Relaxed surfaces of Th2BaSrRb2Cs2O8 (P2)

Miller indices refer to the conventional cell with roughly a = 6.5 Å, b = 7.6 Å, c = 7.1 Å, beta = 108.5°. A slab's termination, or an adsorbate's site, needn't be the most stable one. Unless it was free, the lattice is the bulk crystal's, which may come from another functional.

A (001) slab (2 Ba, 4 Cs, 16 O, 4 Rb, 2 Sr and 4 Th atoms), relaxed in r2SCAN with the first 12 atoms held:
32
Lattice="6.52 0 0 0 7.6326 0 0 0 29.8369" pbc="T T F"
O 4.442 0.158 12.74
O 1.203 1.729 12.74
O 4.149 3.612 12.798
O 1.01 6.015 12.776
Rb 2.098 0.03 14.918
Rb 5.358 1.911 14.918
Cs 2.098 3.878 14.918
Cs 5.358 5.733 14.918
O 0.047 3.612 17.039
O 6.274 0.158 17.097
O 2.993 1.729 17.097
O 3.186 6.015 17.061
Rb 4.28 0.152 8.544
Cs 1.281 5.38 8.481
O 5.602 6.083 10.209
O 2.146 0.07 10.379
O 5.271 1.689 10.425
O 2.345 3.727 10.403
Th 3.238 1.945 11.538
Ba 6.455 3.856 11.483
Th 0.024 0.036 11.555
Sr 3.271 5.739 11.626
Th 4.196 0.018 18.27
Th 0.931 1.907 18.272
Ba 4.248 3.912 18.347
Sr 0.987 5.669 18.302
O 5.287 6.036 19.44
O 2.117 0.244 19.516
O 5.378 1.632 19.533
O 1.877 3.576 19.471
Rb 3.216 2.167 21.261
Cs 0.019 7.282 21.434

A (10-1) slab (2 Ba, 4 Cs, 16 O, 4 Rb, 2 Sr and 4 Th atoms), relaxed in r2SCAN with the first 16 atoms held:
32
Lattice="7.6326 0 0 0 7.9296 0 0 0 25.4477" pbc="T T F"
O 7.474 7.836 10.973
Cs 1.899 2.24 11.349
Rb 5.722 2.24 11.349
Sr 1.897 6.205 11.349
Th 5.727 6.205 11.349
O 4.021 7.73 11.253
O 4.021 4.679 11.446
O 7.474 4.573 11.725
O 5.903 6.122 13.722
O 1.618 6.051 13.905
Cs 3.754 0.515 14.115
Rb 7.603 0.515 14.115
Ba 3.757 4.48 14.115
Th 7.607 4.48 14.115
O 1.618 2.908 14.326
O 5.903 2.837 14.508
Cs 3.781 4.118 8.396
Rb 7.61 3.988 8.515
Ba 3.785 0.128 8.641
O 1.606 1.578 8.584
O 5.976 1.572 8.574
Th 7.612 0.056 8.713
O 1.656 6.424 8.847
O 5.886 6.333 9.002
O 7.484 4.343 16.481
Sr 1.902 2.644 16.73
Th 5.732 2.683 16.783
O 4.019 4.214 16.761
O 4.044 1.204 16.862
O 7.443 1.236 16.966
Rb 5.724 6.689 16.995
Cs 1.892 6.622 17.173

A (121) slab (4 Ba, 8 Cs, 32 O, 8 Rb, 4 Sr and 8 Th atoms), relaxed in r2SCAN with the first 32 atoms held:
64
Lattice="11.0062 0 0 0.7417 11.0879 0 0 0 25.5481" pbc="T T F"
O 8.93 6.14 10.934
O 6.412 9.068 11.081
O 3.33 0.753 11.332
O 0.866 3.233 11.251
Cs 0.167 0.357 11.369
Th 5.695 0.355 11.395
Th 3.149 3.126 11.415
Cs 8.644 3.126 11.407
Ba 0.539 5.901 11.371
Rb 6.063 5.899 11.392
Rb 3.516 8.67 11.412
Sr 9.013 8.67 11.406
O 7.967 0.139 11.476
O 5.536 2.742 11.518
O 3.211 5.482 11.752
O 0.579 8.544 11.87
O 5.703 0.419 13.678
O 3.185 3.347 13.825
O 9.387 8.6 13.994
Rb 2.836 0.178 14.136
Ba 8.318 0.18 14.115
Sr 5.786 2.95 14.15
Th 3.21 5.722 14.139
Cs 8.687 5.724 14.113
O 0.845 6.12 14.076
Rb 0.289 2.949 14.156
O 5.481 5.506 14.22
Th 0.663 8.493 14.159
Cs 6.158 8.493 14.151
O 3.05 8.109 14.262
O 0.726 10.849 14.496
O 8.358 2.823 14.614
Cs 3.388 6.003 8.323
Cs 0.789 8.885 8.3
Ba 2.928 0.522 8.611
Rb 8.587 0.573 8.567
O 0.453 0.831 8.553
Rb 5.97 3.205 8.622
O 8.844 3.81 8.669
O 11.129 5.881 8.727
Th 8.887 6.023 8.741
O 6.56 6.52 8.655
O 4.21 8.929 8.651
Sr 0.435 3.24 8.815
O 8.71 8.453 8.845
Th 6.388 8.82 8.826
O 5.705 0.058 9.02
O 3.061 3.142 9.133
O 3.229 5.819 16.414
O 0.684 8.766 16.525
O 6.2 2.887 16.686
Sr 3.346 8.374 16.728
Th 0.005 0.02 16.761
O 8.704 0.363 16.824
O 10.815 2.305 16.814
Th 8.442 2.808 16.793
Ba 5.885 5.673 16.88
O 5.747 8.202 16.936
O 2.923 10.909 16.935
O 8.558 5.001 16.966
Rb 11.377 5.688 16.96
Rb 8.776 8.406 16.953
Cs 2.968 2.862 17.098
Cs 6.149 11.046 17.401

A (001) slab (3 Ba, 6 Cs, 24 O, 6 Rb, 3 Sr and 6 Th atoms), relaxed in r2SCAN with the first 20 atoms held:
48
Lattice="6.52 0 0 0 7.6326 0 0 0 36.5654" pbc="T T F"
Rb 2.098 0.03 14.918
Rb 5.358 1.911 14.918
Cs 2.098 3.878 14.918
Cs 5.358 5.733 14.918
O 0.047 3.612 17.039
O 6.274 0.158 17.097
O 2.993 1.729 17.097
O 3.186 6.015 17.061
Th 4.196 0.025 18.283
Th 0.936 1.906 18.283
Ba 4.196 3.876 18.283
Sr 0.936 5.735 18.283
O 2.118 0.158 19.468
O 5.399 1.729 19.468
O 1.825 3.612 19.526
O 5.206 6.015 19.505
Rb 6.294 0.03 21.647
Rb 3.034 1.911 21.647
Cs 6.294 3.878 21.647
Cs 3.034 5.733 21.647
Rb 4.293 0.146 8.539
Cs 1.314 5.385 8.484
O 5.617 6.082 10.197
O 2.171 0.056 10.385
O 5.285 1.68 10.416
O 2.38 3.73 10.413
Th 0.041 0.03 11.547
Th 3.262 1.941 11.543
Ba 6.47 3.85 11.467
Sr 3.29 5.733 11.637
O 4.471 0.152 12.74
O 1.215 1.743 12.708
O 4.184 3.589 12.831
O 0.999 5.993 12.768
O 3.938 0.187 23.8
O 0.669 1.727 23.828
O 4.232 3.626 23.773
O 0.86 5.981 23.805
Th 1.867 0.014 24.989
Th 5.12 1.908 24.993
Sr 5.182 5.662 25.034
Ba 1.922 3.908 25.094
O 6.308 0.238 26.234
O 6.061 3.571 26.204
O 2.965 6.042 26.164
O 3.049 1.621 26.26
Rb 0.878 2.147 27.987
Cs 4.209 7.287 28.159
